Relaxed structures: In0.5Al0.125Ga0.375As/In0.875Ga0.125P on InP(001)

Each layer is strained to the substrate's lattice, and an alloy is one quasirandom cell.

A superlattice of the two layers (Al3As24Ga10In35P24), relaxed in r2SCAN:
96
Lattice="8.3226 0 0 0 8.3226 0 0 0 34.8555" pbc="T T T"
Al 4.176 4.177 0.714
In 8.303 8.31 0.697
In 8.307 4.172 0.75
In 4.177 8.314 0.758
As 2.198 4.162 2.14
As 6.125 4.245 2.213
As 2.062 0.009 2.256
As 6.257 8.234 2.329
In 6.208 2.117 3.748
In 2.115 6.206 3.747
Ga 6.207 6.2 3.71
In 2.12 2.127 3.758
As 8.209 6.136 5.133
As 4.278 6.245 5.244
As 0 2.191 5.263
As 4.167 2.079 5.376
Ga 4.197 4.199 6.646
Ga 8.281 4.203 6.636
In 8.282 8.287 6.643
Al 4.198 8.289 6.654
As 2.076 4.264 7.939
As 2.185 8.214 8.036
As 6.133 0.003 8.149
As 6.241 4.166 8.051
Ga 2.114 6.208 9.43
Ga 6.214 6.216 9.445
In 2.113 2.108 9.451
Ga 6.21 2.112 9.458
As 0.002 6.248 10.731
As 8.213 2.065 10.849
As 4.163 6.126 10.834
As 4.273 2.188 10.954
In 8.279 4.199 12.337
In 4.196 8.278 12.336
Al 4.199 4.199 12.356
In 8.27 8.273 12.384
As 2.176 4.167 13.72
As 2.095 0.001 13.856
As 6.141 4.28 13.86
As 6.206 8.2 13.995
In 2.127 2.13 15.347
In 6.198 2.121 15.358
In 2.117 6.198 15.355
Ga 6.192 6.193 15.408
As 0.006 2.1 16.836
As 8.234 6.212 16.768
As 4.236 6.134 16.908
As 4.159 2.186 16.976
In 8.31 8.303 18.337
Ga 4.173 4.172 18.407
In 8.312 4.173 18.386
In 4.169 8.307 18.381
P 2.178 4.169 19.743
P 6.252 0.002 19.82
P 6.145 4.159 19.758
P 2.067 8.319 19.807
In 2.095 6.23 21.244
In 6.227 6.229 21.242
In 2.096 2.096 21.259
In 6.228 2.094 21.252
P 4.176 2.078 22.743
P 8.309 2.088 22.717
P 4.163 6.246 22.707
P 8.32 6.233 22.682
In 4.185 4.182 24.176
In 8.3 4.18 24.168
In 4.182 8.303 24.183
In 8.299 8.302 24.177
P 2.088 0.001 25.607
P 2.078 4.162 25.581
P 6.246 4.264 25.673
P 6.231 8.218 25.699
In 2.1 2.096 27.042
In 6.231 2.094 27.04
In 2.096 6.228 27.042
Ga 6.23 6.224 27.046
P 4.262 6.149 28.435
P 8.223 6.252 28.371
P 0.003 2.068 28.458
P 4.166 2.179 28.521
Ga 4.188 4.182 29.823
In 8.31 4.182 29.843
In 4.182 8.306 29.843
In 8.305 8.3 29.89
P 2.197 4.181 31.165
P 6.137 4.165 31.198
P 6.22 0.002 31.339
P 2.105 8.315 31.304
In 2.131 2.129 32.707
In 6.203 2.128 32.72
In 2.129 6.203 32.712
In 6.2 6.2 32.72
P 8.322 2.106 34.123
P 0.004 6.217 34.106
P 4.163 6.147 34.242
P 4.174 2.183 34.258
